Relaxed structures: amorphous Hf63Ba37 oxide

A learned potential made each cell by melting and quenching, and DFT then relaxed it at 0 K.

A cell of the glass, with its volume free (Ba14Hf24O62), relaxed in r2SCAN+rVV10:
100
Lattice="11.737 0 0 0 11.737 0 0 0 11.737" pbc="T T T"
O 3.069 5.231 0.04
Ba 0.332 9.835 0.016
O 2.358 2.244 0.09
O 6.156 1.922 0.196
O 9.543 8.627 0.196
O 8.458 3.369 0.371
O 11.108 2.299 0.648
Ba 9.273 0.466 0.731
Hf 10.237 4.149 0.723
Ba 5.572 9.579 0.817
O 0.702 4.715 0.948
Hf 2.58 3.756 1.272
Ba 5.845 5.641 1.332
Hf 9.397 7.62 1.849
O 9.894 5.676 1.933
O 4.415 3.396 2.12
O 4.295 7.766 2.054
O 4.43 11.466 2.096
Ba 1.88 0.411 2.221
Hf 6.5 2.359 2.193
O 11.228 11.27 2.227
O 7.425 7.508 2.28
Ba 1.707 6.924 2.366
O 11.258 8.141 2.389
O 7.834 1.002 2.639
O 7.059 4.035 3.005
O 9.013 9.503 2.99
O 2.039 3.143 3.17
Hf 11.028 9.81 3.486
O 6.064 9.747 3.586
O 1.311 9.547 3.706
O 5.475 1.74 3.84
Hf 4.61 8.21 3.908
Hf 4.881 11.476 4.018
Hf 3.814 2.927 4.123
Hf 7.628 8.457 4.136
O 3.109 0.809 4.447
O 2.938 7.294 4.602
O 9.322 7.383 4.64
O 4.179 4.804 4.655
O 6.062 7.27 4.836
O 3.845 9.799 4.949
Ba 8.367 0.173 5.02
Ba 10.924 5.487 5.187
Ba 6.727 4.681 5.437
O 10.537 10.141 5.402
Hf 1.923 9.03 5.526
O 5.832 11.703 5.868
O 7.946 9.321 5.974
O 0.165 7.839 6.095
Hf 3.298 5.894 6.151
O 4.245 2.388 6.257
Hf 9.751 8.489 6.397
Hf 2.793 0.809 6.476
O 1.847 10.748 6.487
O 1.862 4.612 6.552
O 7.502 2.29 6.808
O 10.424 3.474 6.804
O 2.583 7.716 7.049
O 1.291 1.844 7.096
O 4.849 5.657 7.281
O 9.193 6.648 7.346
Hf 5.716 1.415 7.41
Ba 5.32 9.642 7.4
O 9.335 0.324 7.522
Hf 0.539 3.58 7.776
O 3.911 0.357 8.022
Hf 9.188 2.373 8.014
O 11.637 5.574 7.987
Hf 0.756 7.558 8.167
O 10.704 8.879 8.17
Ba 0.065 11.326 8.242
O 6.4 11.571 8.613
Ba 6.538 6.748 8.944
O 11.072 2.269 9.039
O 8.481 4.03 8.994
Hf 9.807 5.579 8.99
O 7.916 9.209 8.984
Hf 8.315 11.267 8.997
O 5.655 2.467 9.144
O 1.544 9.155 9.207
Ba 3.938 4.372 9.383
O 2.181 6.523 9.376
O 1.405 3.8 9.659
O 8.371 1.435 9.786
O 11.285 7.145 9.936
Hf 9.568 8.532 9.928
O 4.841 8.3 9.989
O 8.692 6.714 10.157
O 9.825 10.625 10.219
Hf 2.917 8.344 10.411
Hf 7.099 3.051 10.538
O 0.947 0.375 10.562
Ba 4.03 0.548 10.644
O 10.815 4.693 10.661
O 6.167 4.792 10.67
Hf 0.513 2.225 10.753
Hf 0.993 5.74 10.837
O 3.07 9.946 11.568
O 1.542 7.499 11.731

A cell of the glass, with its volume free (Ba14Hf24O62), relaxed in r2SCAN+rVV10:
100
Lattice="11.6233 0 0 0 11.6233 0 0 0 11.6233" pbc="T T T"
Ba 2.103 1.134 0.187
O 1.834 10.061 0.171
O 4.111 8.355 0.346
O 10.348 6.421 0.503
O 8.591 9.595 0.563
Hf 5.227 6.744 0.714
Hf 0.625 6.126 0.753
O 9.393 0.85 0.952
O 5.776 10.78 1.059
O 3.602 5.661 1.24
Hf 7.762 11.217 1.185
Hf 4.305 3.748 1.342
Ba 11.089 10.565 1.269
Hf 2.735 9.025 1.713
O 1.541 7.459 1.944
O 4.758 1.846 1.961
Ba 8.503 3.065 2.146
O 3.114 11.065 2.23
O 6.351 6.912 2.291
O 0.988 1.185 2.542
O 0.062 4.75 2.503
Ba 8.767 7.871 2.459
Hf 4.976 0.017 2.669
O 2.777 3.523 2.811
O 5.847 4.263 2.774
O 7.09 0.861 2.978
O 8.946 10.411 3.043
O 1.17 9.769 3.082
O 3.914 8.466 3.273
Hf 0.88 3.025 3.372
O 8.684 5.261 3.689
Ba 2.659 6.073 3.789
O 6.089 10.292 3.849
O 10.971 7.393 3.866
Hf 1.92 11.534 3.948
Hf 6.66 5.679 3.99
O 10.495 2.643 4.121
Hf 10.649 5.491 4.179
Hf 7.844 11.202 4.396
O 3.843 0.4 4.506
Ba 4.779 2.734 4.597
O 7.221 7.606 4.603
Hf 5.381 8.542 4.577
O 11.433 11.184 4.653
Hf 0.339 9.067 4.827
O 0.747 4.498 4.968
O 4.923 6.46 4.963
O 1.345 1.83 5.136
Hf 10.802 1.212 5.536
O 6.472 4.538 5.71
O 1.382 7.503 5.73
O 1.971 10.093 5.688
O 8.716 0.96 5.772
O 10.208 5.778 6.149
O 7.552 10.227 6.116
O 3.371 4.108 6.238
O 10.605 8.827 6.277
O 4.565 9.116 6.253
Hf 1.464 3.561 6.664
Hf 4.862 5.481 6.843
Ba 8.608 3.694 6.905
Ba 8.171 7.746 6.905
O 11.224 2.524 7.091
Hf 2.85 8.448 7.056
Ba 3.644 0.025 7.218
Hf 0.024 6.781 7.162
O 10.921 11.541 7.408
O 3.306 6.59 7.499
Hf 7.927 11.537 7.623
O 0.809 5.065 7.891
O 6.018 6.768 7.944
O 2.057 2.263 8.135
O 0.985 8.568 8.061
O 6.066 0.2 8.162
Hf 10.762 9.645 8.178
O 5.326 4.3 8.502
O 10.34 7.462 8.452
Hf 0.443 1.137 8.593
O 8.59 1.596 8.615
O 8.765 9.976 8.582
O 3.346 9.263 8.864
O 8.275 5.343 9.019
O 1.594 11.31 9.202
Hf 6.464 5.66 9.55
Ba 2.824 5.055 9.842
Ba 10.546 4.472 9.947
Ba 5.863 2.214 10.011
Hf 1.608 9.142 10.044
O 11.212 9.646 10.135
Ba 5.608 9.717 10.228
O 11.152 1.669 10.253
Ba 9.09 7.848 10.535
Hf 9.117 1.413 10.611
O 1.359 7.255 10.75
O 6.456 7.324 10.754
O 7.445 0.295 10.904
O 8.498 3.131 11.13
O 3.721 2.921 11.259
O 0.953 4.463 11.379
O 5.634 4.886 11.374

A cell of the glass, with its volume free (Ba14Hf24O62), relaxed in r2SCAN+rVV10:
100
Lattice="11.6677 0 0 0 11.6677 0 0 0 11.6677" pbc="T T T"
O 4.901 1.676 0.129
Hf 10.291 8.472 0.361
Hf 9.27 2.01 0.75
O 6.506 6.667 0.666
O 2.817 10.392 0.927
O 7.317 1.824 0.981
O 11.359 2.172 1.031
O 9.091 6.736 1.202
Ba 0.512 11.298 1.155
Hf 7.464 8.284 1.349
O 9.433 0.152 1.361
O 2.902 3.058 1.437
Hf 7.63 5.157 1.537
Hf 4.217 9.191 1.484
O 5.949 4.119 1.61
O 3.516 7.408 1.585
O 0.061 8.488 1.615
O 0.432 4.941 1.894
O 6.25 9.885 1.957
Hf 1.052 3.164 2.093
O 9.136 3.636 2.15
O 9.132 9.173 2.145
Ba 4.908 1.964 2.801
Hf 9.335 10.929 3.111
Ba 4.046 5.677 3.199
Ba 10.678 6.435 3.347
O 6.652 7.785 3.315
O 4.107 9.632 3.503
O 11.162 10.865 3.629
O 7.813 5.275 3.707
Ba 1.563 9.186 3.796
O 1.162 2.337 3.934
Hf 8.705 3.372 4.098
Hf 5.962 9.76 4.096
O 9.072 1.276 4.157
O 1.66 5.099 4.505
O 7.893 10.579 4.513
O 5.592 0.054 4.677
O 6.953 2.696 4.83
Hf 7.158 6.81 4.941
O 3.108 7.323 5.149
O 10.157 4.156 5.16
Hf 7.323 0.778 5.309
O 8.975 7.431 5.389
O 3.809 2.732 5.473
Hf 1.994 3.396 5.459
O 0.056 7.61 5.471
Ba 11.305 0.732 5.719
O 5.531 5.96 5.735
O 6.072 8.546 5.763
O 1.569 10.707 5.929
Hf 1.566 6.411 6.075
Hf 4.431 7.59 6.705
O 0.621 3.02 6.903
O 2.585 4.841 7.045
Hf 10.178 7.418 6.96
O 7.063 0.54 7.222
Ba 4.011 0.622 7.199
Hf 10.326 4.11 7.236
O 3.952 9.542 7.159
O 9.149 2.535 7.296
Hf 1.921 9.676 7.505
Ba 5.153 4.04 7.561
O 9.147 5.717 7.582
O 0.067 6.046 7.585
O 2.328 7.575 7.61
O 11.55 8.886 8.034
O 8.919 8.518 8.148
O 10.258 11.666 8.065
Ba 6.365 9.686 8.322
O 5.353 6.965 8.38
Hf 8.379 1.306 8.723
O 2.081 11.181 8.727
O 2.964 2.663 8.843
Hf 1.533 4.11 8.752
O 11.186 3.812 9.025
Hf 9.882 10.035 9.092
Hf 0.878 7.471 9.304
O 6.861 2.349 9.503
O 8.186 11.055 9.458
O 4.746 11.344 9.508
Ba 0.254 1.262 9.659
O 1.804 5.824 9.783
Ba 7.837 6.558 9.755
O 2.137 8.84 9.948
O 10.86 7.287 10.443
O 9.439 1.775 10.457
O 4.688 4.064 10.522
Hf 3.197 10.624 10.457
O 1.432 3.47 10.77
Ba 4.076 6.649 10.786
O 10.814 10.103 10.868
Hf 3.214 2.558 11.008
O 2.325 0.732 11.062
O 8.222 8.794 11.236
O 4.795 9.261 11.212
Hf 6.266 3.097 11.325
Ba 10.899 4.832 11.349
O 8.034 4.312 11.418
Ba 6.622 11.341 11.438
